Relaxed crystal structures

Ti3NbIn2 (Cmmm), relaxed in r2SCAN:
{"group": "Cmmm", "cell": {"a": 4.775, "b": 14.193, "c": 6.52}, "sites": [["Ti", "4k", 0, 0, 0.2409], ["Ti", "8n", 0, 0.3261, 0.2298], ["Nb", "4i", 0, 0.1626, 0], ["In", "2b", 0.5, 0, 0], ["In", "2c", 0.5, 0, 0.5], ["In", "4j", 0, 0.164, 0.5]]}
